Relaxed structures: Fd-3m Si(111) on Fm-3m K2O(111)

4 cells of Si(111) on 3 of K2O(111), with [1-10] along [1-21]; the film is strained by +1.0% and +1.0% in the plane and −0.4% along its normal. The learned potential PET-MAD placed the film on the substrate, for up to three pairs of terminations. DFT then relaxed up to 6 Å on each side of the interface, with the rest of the substrate held and the rest of the film rigid, and the same atoms of each slab alone.

The interface (H4K30O15Si64), relaxed in r2SCAN+rVV10:
113
Lattice="0 7.7545 0 -6.7156 -3.8772 0 0 0 57.6" pbc="T T F"
K -6.714 1.284 6.802
K -2.237 1.284 6.802
K -4.475 5.161 6.802
O -4.477 2.579 7.848
O 0 2.579 7.848
O -2.238 6.456 7.848
K -4.474 -0.004 8.756
K -6.713 3.873 8.756
K -2.235 3.873 8.756
K -4.479 2.581 10.581
K -0.002 2.581 10.581
K -2.241 6.459 10.581
O -4.474 -0.002 11.495
O -6.713 3.875 11.495
O -2.236 3.875 11.495
K -4.477 -2.585 12.39
K -2.239 1.292 12.39
K 0 5.17 12.39
K -4.477 0 14.218
K 0 0 14.218
K -2.239 3.877 14.218
O -4.477 -2.585 15.132
O -2.239 1.292 15.132
O 0 5.17 15.132
K -2.239 -1.292 16.046
K -4.477 2.585 16.046
K 0 2.585 16.046
K -4.477 -2.585 17.874
K -2.239 1.292 17.874
K 0 5.17 17.874
O -4.479 2.59 18.756
O -0.002 2.581 18.766
O -2.234 6.461 18.765
K -4.475 -0.031 19.726
K -0.028 0.015 19.738
K -2.212 3.892 19.732
K -4.478 2.588 21.532
K -0.013 2.585 21.7
K -2.223 6.456 21.705
O -4.474 0.045 22.344
O -6.707 3.854 22.408
O -2.253 3.853 22.384
K -4.48 5.025 23.597
K -6.53 1.355 23.708
K -2.403 1.356 23.69
Si -4.444 2.818 26.314
Si -4.433 -1.008 26.455
Si -1.123 0.877 26.988
Si -1.177 4.764 26.989
Si -6.631 -1.04 27.291
Si -3.43 0.93 27.333
Si -6.607 2.81 27.294
Si -3.478 4.753 27.309
Si -3.338 0.89 29.699
Si -6.713 2.821 29.696
Si 0 2.827 29.701
Si -3.35 4.767 29.683
Si -5.588 -2.992 30.46
Si -2.234 -1.054 30.457
Si -5.582 0.887 30.461
Si -2.236 2.832 30.463
Si -5.581 -2.99 32.821
Si -2.223 -1.052 32.821
Si -5.581 0.887 32.821
Si -2.223 2.826 32.821
Si -4.461 -1.052 33.591
Si -1.103 0.887 33.591
Si -4.461 2.825 33.591
Si -1.103 4.764 33.591
Si -4.461 -1.052 35.946
Si -1.104 0.887 35.946
Si -4.461 2.826 35.946
Si -1.104 4.764 35.946
Si -6.699 -1.052 36.716
Si -3.341 0.887 36.716
Si -6.699 2.825 36.716
Si -3.341 4.764 36.716
Si -6.7 -1.052 39.07
Si -3.342 0.887 39.07
Si -6.7 2.825 39.07
Si -3.342 4.764 39.07
Si -5.58 -2.991 39.84
Si -2.222 -1.052 39.84
Si -5.58 0.887 39.84
Si -2.222 2.825 39.84
Si -5.581 -2.99 42.195
Si -2.223 -1.052 42.195
Si -5.581 0.887 42.195
Si -2.223 2.826 42.195
Si -4.461 -1.052 42.965
Si -1.103 0.887 42.965
Si -4.461 2.825 42.965
Si -1.103 4.764 42.965
Si -4.465 -1.052 45.315
Si -1.107 0.887 45.315
Si -4.465 2.826 45.315
Si -1.107 4.764 45.315
Si -6.703 -1.052 46.082
Si -3.345 0.887 46.082
Si -6.703 2.825 46.082
Si -3.345 4.764 46.082
Si -6.708 -1.05 48.433
Si -3.351 0.888 48.433
Si -6.708 2.827 48.433
Si -3.351 4.766 48.433
Si -5.589 -2.988 49.174
Si -2.231 -1.05 49.174
Si -5.589 0.889 49.174
Si -2.231 2.828 49.174
H -5.589 -2.986 50.669
H -2.231 -1.048 50.669
H -5.589 0.891 50.669
H -2.231 2.83 50.669

The strained slab of Fd-3m Si(111) alone (H4Si64), relaxed in r2SCAN+rVV10:
68
Lattice="0 7.7545 0 -6.7156 -3.8772 0 0 0 38.4" pbc="T T F"
Si -4.476 -1.058 7.242
Si -1.117 0.881 7.242
Si -4.475 2.819 7.243
Si -1.118 4.758 7.242
Si -6.713 -1.058 7.831
Si -3.356 0.881 7.831
Si -6.714 2.82 7.831
Si -3.356 4.759 7.831
Si -6.712 -1.056 10.211
Si -3.354 0.884 10.211
Si -6.712 2.822 10.212
Si -3.354 4.76 10.211
Si -5.593 -2.994 10.97
Si -2.235 -1.056 10.97
Si -5.593 0.882 10.97
Si -2.235 2.822 10.97
Si -5.596 -2.998 13.334
Si -2.238 -1.059 13.334
Si -5.596 0.879 13.334
Si -2.238 2.818 13.334
Si -4.476 -1.06 14.104
Si -1.118 0.879 14.104
Si -4.476 2.818 14.104
Si -1.118 4.756 14.104
Si -4.477 -1.059 16.459
Si -1.119 0.879 16.459
Si -4.477 2.818 16.459
Si -1.119 4.757 16.459
Si -6.715 -1.059 17.229
Si -3.357 0.879 17.229
Si -6.715 2.818 17.229
Si -3.357 4.756 17.229
Si -3.358 0.879 19.584
Si 0 2.818 19.584
Si -3.358 4.757 19.584
Si 0 6.695 19.584
Si -5.595 -2.998 20.354
Si -2.237 -1.06 20.354
Si -5.595 0.879 20.354
Si -2.237 2.818 20.354
Si -5.596 -2.998 22.708
Si -2.238 -1.059 22.708
Si -5.596 0.879 22.708
Si -2.238 2.818 22.708
Si -4.476 -1.06 23.478
Si -1.118 0.879 23.478
Si -4.476 2.818 23.478
Si -1.118 4.756 23.478
Si -4.481 -1.059 25.828
Si -1.123 0.879 25.828
Si -4.481 2.818 25.828
Si -1.123 4.757 25.828
Si -3.361 0.879 26.595
Si -0.003 2.818 26.595
Si -3.361 4.756 26.595
Si -0.003 6.695 26.595
Si -3.366 0.881 28.946
Si -0.008 2.82 28.946
Si -3.366 4.758 28.946
Si -0.008 6.697 28.946
Si -5.604 -2.996 29.687
Si -2.246 -1.057 29.687
Si -5.604 0.881 29.687
Si -2.246 2.82 29.687
H -5.604 -2.994 31.182
H -2.247 -1.055 31.182
H -5.604 0.883 31.182
H -2.247 2.822 31.182
